Relaxed surfaces of Th2Te5 (C2/m)

Miller indices refer to the conventional cell with roughly a = 35.6 Å, b = 4.4 Å, c = 6.1 Å, beta = 95.3°. A slab's termination, or an adsorbate's site, needn't be the most stable one. Unless it was free, the lattice is the bulk crystal's, which may come from another functional.

A (100) slab (10 Te and 4 Th atoms), relaxed in r2SCAN+D4:
14
Lattice="4.381 0 0 0 6.132 0 0 0 29.9235" pbc="T T F"
Te 0 1.403 7.829
Te 0 4.566 7.831
Th 2.19 6.051 9.592
Te 2.19 2.985 10.753
Te 0 6.051 11.994
Th 0 2.985 12.988
Te 2.19 1.454 14.962
Te 2.19 4.515 14.962
Th 0 2.984 16.935
Te 0 6.05 17.929
Te 2.19 2.984 19.17
Th 2.19 6.05 20.332
Te 0 1.403 22.093
Te 0 4.566 22.094
